Relaxed crystal structures

CsMn2AsTe (I4mm), relaxed in r2SCAN+rVV10:
{"group": "I4mm", "cell": {"a": 4.306, "c": 15.458}, "sites": [["Cs", "2a", 0, 0, 0], ["Mn", "4b", 0, 0.5, 0.2289], ["As", "2a", 0, 0, 0.6418], ["Te", "2a", 0, 0, 0.3404]]}

Cs2WMn2As4 (P42/nnm), relaxed in r2SCAN+rVV10:
{"group": "P4_2/nnm", "origin": 1, "cell": {"a": 6.035, "c": 14.533}, "sites": [["Cs", "4f", 0.75, 0.75, 0.75], ["Mn", "4c", 0, 0.5, 0], ["W", "2a", 0, 0, 0], ["As", "8m", 0.2329, 0.2329, 0.0937]]}

Cs2MgMn2Te4 (P42/nnm), relaxed in r2SCAN+rVV10:
{"group": "P4_2/nnm", "origin": 1, "cell": {"a": 6.445, "c": 15.304}, "sites": [["Cs", "4f", 0.75, 0.75, 0.75], ["Mn", "4c", 0, 0.5, 0], ["Mg", "2a", 0, 0, 0], ["Te", "8m", 0.2525, 0.2525, 0.101]]}

CsMn2AsPo (I4mm), relaxed in r2SCAN+rVV10:
{"group": "I4mm", "cell": {"a": 4.341, "c": 15.716}, "sites": [["Cs", "2a", 0, 0, 0], ["Mn", "4b", 0, 0.5, 0.2218], ["As", "2a", 0, 0, 0.6371], ["Po", "2a", 0, 0, 0.3389]]}

CsMn2AsPo (Cmcm), relaxed in r2SCAN+rVV10:
{"group": "Cmcm", "cell": {"a": 6.345, "b": 15.387, "c": 6.157}, "sites": [["Cs", "4c", 0, 0.7511, 0.25], ["Mn", "8e", 0.2221, 0, 0], ["As", "4c", 0, 0.0938, 0.25], ["Po", "4c", 0, 0.3938, 0.25]]}

CsMn2AsPo (I4mm), relaxed in r2SCAN:
{"group": "I4mm", "cell": {"a": 4.379, "c": 15.977}, "sites": [["Cs", "2a", 0, 0, 0], ["Mn", "4b", 0, 0.5, 0.2208], ["As", "2a", 0, 0, 0.6381], ["Po", "2a", 0, 0, 0.336]]}

CsMn2AsPo (P4/mmm), relaxed in r2SCAN+rVV10:
{"group": "P4/mmm", "cell": {"a": 4.354, "c": 15.698}, "sites": [["Cs", "1a", 0, 0, 0], ["Cs", "1d", 0.5, 0.5, 0.5], ["Mn", "4i", 0, 0.5, 0.2295], ["As", "2h", 0.5, 0.5, 0.1464], ["Po", "2g", 0, 0, 0.3481]]}

CsMn2AsPo (C2/m), relaxed in r2SCAN+rVV10:
{"group": "C2/m", "cell": {"a": 15.975, "b": 4.352, "c": 8.842, "beta": 105.58}, "sites": [["Cs", "4i", 0.5003, 0, 0.2194], ["Mn", "4i", 0.2579, 0, 0.8948], ["Mn", "4i", 0.2417, 0, 0.3513], ["As", "4i", 0.8446, 0, 0.9277], ["Po", "4i", 0.8586, 0, 0.4279]]}
